Relaxed point defects in La3CuAl5 (P-62m)

Each is one defect in a periodic cell, named by the atoms that it adds and removes. Nearby atoms may have rearranged, and its site needn't be the most stable one. Unless it was free, the lattice is the bulk crystal's, which may come from another functional.

One interstitial H atom (Al10Cu2HLa6, net moment 1.4 μB), relaxed in r2SCAN with the lattice free:
19
Lattice="0 0 -7.9162 -3.9771 -6.8885 0 -3.9771 6.8885 0" pbc="T T T"
Al -5.284 -4.598 -6.066
Al -5.293 0 -6.066
Al -5.284 4.598 -6.066
Al -3.961 -2.296 -5.782
Cu -7.938 0 -5.805
Al -3.961 2.296 -5.782
La -6.67 -2.197 -3.972
H -7.938 0 -3.972
La -2.521 0 -3.972
La -6.67 2.197 -3.972
Al -3.961 -2.296 -2.162
Al -3.961 2.296 -2.162
Cu -7.938 0 -2.139
Al -5.284 -4.598 -1.879
Al -5.293 0 -1.879
Al -5.284 4.598 -1.879
La -6.647 -2.236 -0.014
La -2.566 0 -0.014
La -6.647 2.236 -0.014
